Relaxed structures: Cmcm SrSn(010) on Fm-3m SrO(100)

6 cells of SrSn(010) on 10 of SrO(100), with [102] along [010]; the film is strained by +0.1% and −3.2% in the plane and +0.9% along its normal. The learned potential PET-MAD placed the film on the substrate, for up to three pairs of terminations. DFT then relaxed up to 6 Å on each side of the interface, with the rest of the substrate held and the rest of the film rigid, and the same atoms of each slab alone.

The interface (70 O, 24 Sn and 94 Sr atoms), relaxed in r2SCAN+rVV10:
188
Lattice="-7.2816 7.2816 0 -10.9224 -7.2816 0 0 0 40.96" pbc="T T F"
Sr -10.923 -3.641 6.719
Sr -7.282 -3.641 6.719
Sr -14.564 0 6.719
Sr -10.923 0 6.719
Sr -7.282 0 6.719
Sr -3.641 0 6.719
Sr 0 0 6.719
Sr -10.923 3.641 6.719
Sr -7.282 3.641 6.719
Sr -3.641 3.641 6.719
O -9.103 -5.466 6.79
O -12.744 -1.825 6.79
O -9.103 -1.825 6.79
O -5.462 -1.825 6.79
O -12.744 1.816 6.79
O -9.103 1.816 6.79
O -5.462 1.816 6.79
O -1.821 1.816 6.79
O -9.103 5.457 6.79
O -5.462 5.457 6.79
Sr -12.742 -5.46 9.269
Sr -9.102 -5.46 9.269
O -10.924 -3.639 9.271
O -7.283 -3.639 9.271
Sr -16.383 -1.819 9.269
Sr -12.742 -1.819 9.269
Sr -9.102 -1.819 9.269
Sr -5.461 -1.819 9.269
O -14.565 0.001 9.271
O -10.924 0.001 9.271
O -7.283 0.001 9.271
O -3.642 0.001 9.271
O -0.001 0.001 9.271
Sr -12.742 1.822 9.269
Sr -9.102 1.822 9.269
Sr -5.461 1.822 9.269
O -10.924 3.642 9.271
O -7.283 3.642 9.271
O -3.642 3.642 9.271
Sr -9.102 5.463 9.269
O -9.102 -5.461 11.851
Sr -10.922 -3.641 11.851
Sr -7.282 -3.641 11.851
O -12.743 -1.82 11.851
O -9.102 -1.82 11.851
O -5.461 -1.82 11.851
Sr -14.563 0 11.851
Sr -10.922 0 11.851
Sr -7.282 0 11.851
Sr -3.641 0 11.851
Sr 0 0 11.851
O -12.743 1.82 11.851
O -9.102 1.82 11.851
O -5.461 1.82 11.851
O -1.82 1.82 11.851
Sr -10.922 3.641 11.851
Sr -7.282 3.641 11.851
Sr -3.641 3.641 11.851
O -9.102 5.461 11.851
O -5.461 5.461 11.851
Sr -9.102 -5.461 14.425
O -10.922 -3.641 14.425
O -7.282 -3.641 14.425
Sr -12.743 -1.82 14.425
Sr -9.102 -1.82 14.425
Sr -5.461 -1.82 14.425
O -14.563 0 14.425
O -10.922 0 14.425
O -7.282 0 14.425
O -3.641 0 14.425
O 0 0 14.425
Sr -12.743 1.82 14.425
Sr -9.102 1.82 14.425
Sr -5.461 1.82 14.425
Sr -1.82 1.82 14.425
O -10.922 3.641 14.425
O -7.282 3.641 14.425
O -3.641 3.641 14.425
Sr -9.102 5.461 14.425
Sr -5.461 5.461 14.425
O -9.102 -5.461 17
Sr -10.922 -3.641 17
Sr -7.282 -3.641 17
O -12.743 -1.82 17
O -9.102 -1.82 17
O -5.461 -1.82 17
Sr -14.563 0 17
Sr -10.922 0 17
Sr -7.282 0 17
Sr -3.641 0 17
Sr 0 0 17
O -12.743 1.82 17
O -9.102 1.82 17
O -5.461 1.82 17
O -1.82 1.82 17
Sr -10.922 3.641 17
Sr -7.282 3.641 17
Sr -3.641 3.641 17
O -9.102 5.461 17
O -5.461 5.461 17
Sr -9.109 -5.482 19.547
O -7.279 -3.682 19.53
Sr -5.494 -1.806 19.471
Sr -12.702 1.774 19.492
Sr -9.081 1.819 19.54
O -10.914 3.65 19.494
Sr -9.106 5.499 19.491
Sr -9.104 -1.862 19.609
Sr -16.361 -1.798 19.64
O -10.881 -0.061 19.617
O -14.519 -0.044 19.606
O -7.301 0.007 19.6
O -0.02 0.02 19.595
O -3.698 0.065 19.583
Sr -1.869 1.834 19.646
Sr -5.499 1.862 19.642
O -7.255 3.692 19.606
O -10.952 -3.663 19.665
Sr -12.713 -1.845 19.67
O -3.654 3.655 19.731
O -5.529 -1.872 21.851
O -12.585 1.817 21.901
Sr -10.93 3.7 21.902
O -9.199 5.537 21.881
O -9.061 -5.526 21.97
Sr -7.154 -3.755 21.989
O -9.109 1.91 21.972
Sr -7.317 -0.074 22.132
Sr -3.799 -0.117 22.102
Sr -0.072 0.014 22.098
Sr -14.454 0.101 22.144
O -8.957 -2 22.218
Sr -10.806 0.099 22.198
Sr -7.438 3.767 22.163
Sr -10.805 -3.74 22.275
O -16.364 -1.639 22.335
O -12.613 -1.806 22.437
O -1.989 1.687 22.38
O -5.668 1.885 22.36
Sr -3.714 3.653 22.377
Sr -16.369 -0.679 24.924
Sr -2.305 0.95 24.934
Sr -6.481 1.93 24.949
Sr -8.054 -2.665 25.027
Sr -12.26 -1.667 24.964
Sr -10.948 3.129 25.258
Sn -5.102 -1.065 25.568
Sn -13.762 1.407 25.594
Sn -8.193 4.984 25.595
Sn -10.583 -4.681 25.709
Sn -9.436 0.22 25.69
Sn -3.913 3.774 25.839
Sn -8.496 -5.281 27.606
Sn -3.013 -1.668 27.56
Sn -7.249 -0.426 27.562
Sn -11.61 0.788 27.593
Sn -6.113 4.387 27.62
Sn -12.689 -4.094 27.669
Sr -5.793 -3.442 28.303
Sr -10.011 -2.214 28.32
Sr -14.295 -1.049 28.323
Sr -0.291 0.144 28.284
Sr -4.522 1.35 28.322
Sr -8.801 2.561 28.319
Sr -8.499 -5.296 31.058
Sr -12.747 -4.083 31.058
Sr -3.038 -1.655 31.058
Sr -7.286 -0.442 31.058
Sr -11.534 0.772 31.058
Sr -6.072 4.412 31.058
Sn -5.768 -3.476 31.787
Sn -10.016 -2.262 31.787
Sn -14.263 -1.049 31.787
Sn -0.307 0.165 31.787
Sn -4.555 1.378 31.787
Sn -8.802 2.592 31.787
Sn -7.892 -2.869 33.746
Sn -12.14 -1.655 33.746
Sn -16.387 -0.442 33.746
Sn -2.431 0.772 33.746
Sn -6.679 1.985 33.746
Sn -10.926 3.199 33.746
Sr -10.62 -4.688 34.294
Sr -5.159 -1.048 34.294
Sr -9.407 0.166 34.294
Sr -13.654 1.38 34.294
Sr -3.945 3.807 34.294
Sr -8.193 5.02 34.294

The strained slab of Cmcm SrSn(010) alone (24 Sn and 24 Sr atoms), relaxed in r2SCAN+rVV10:
48
Lattice="-7.2816 7.2816 0 -10.9224 -7.2816 0 0 0 22.4" pbc="T T F"
Sr -7.901 -2.87 6.607
Sr -12.149 -1.656 6.607
Sr -16.396 -0.443 6.607
Sr -2.44 0.771 6.607
Sr -6.688 1.984 6.607
Sr -10.935 3.198 6.607
Sn -10.634 -4.691 7.154
Sn -5.173 -1.05 7.154
Sn -9.42 0.163 7.154
Sn -13.668 1.377 7.154
Sn -3.959 3.804 7.154
Sn -8.207 5.018 7.154
Sn -8.511 -5.301 9.113
Sn -12.759 -4.087 9.113
Sn -3.05 -1.66 9.113
Sn -7.298 -0.446 9.113
Sn -11.545 0.767 9.113
Sn -6.084 4.408 9.113
Sr -5.781 -3.48 9.847
Sr -10.029 -2.266 9.847
Sr -14.276 -1.052 9.847
Sr -0.32 0.161 9.847
Sr -4.568 1.375 9.847
Sr -8.815 2.588 9.847
Sr -8.509 -5.302 12.556
Sr -12.757 -4.088 12.556
Sr -3.048 -1.661 12.556
Sr -7.296 -0.447 12.556
Sr -11.543 0.766 12.556
Sr -6.082 4.407 12.556
Sn -5.778 -3.481 13.285
Sn -10.026 -2.268 13.285
Sn -14.273 -1.054 13.285
Sn -0.317 0.159 13.285
Sn -4.564 1.373 13.285
Sn -8.812 2.587 13.285
Sn -7.902 -2.874 15.245
Sn -12.149 -1.661 15.245
Sn -16.397 -0.447 15.245
Sn -2.441 0.766 15.245
Sn -6.688 1.98 15.245
Sn -10.936 3.194 15.245
Sr -10.63 -4.694 15.793
Sr -5.169 -1.053 15.793
Sr -9.416 0.161 15.793
Sr -13.664 1.374 15.793
Sr -3.955 3.801 15.793
Sr -8.203 5.015 15.793
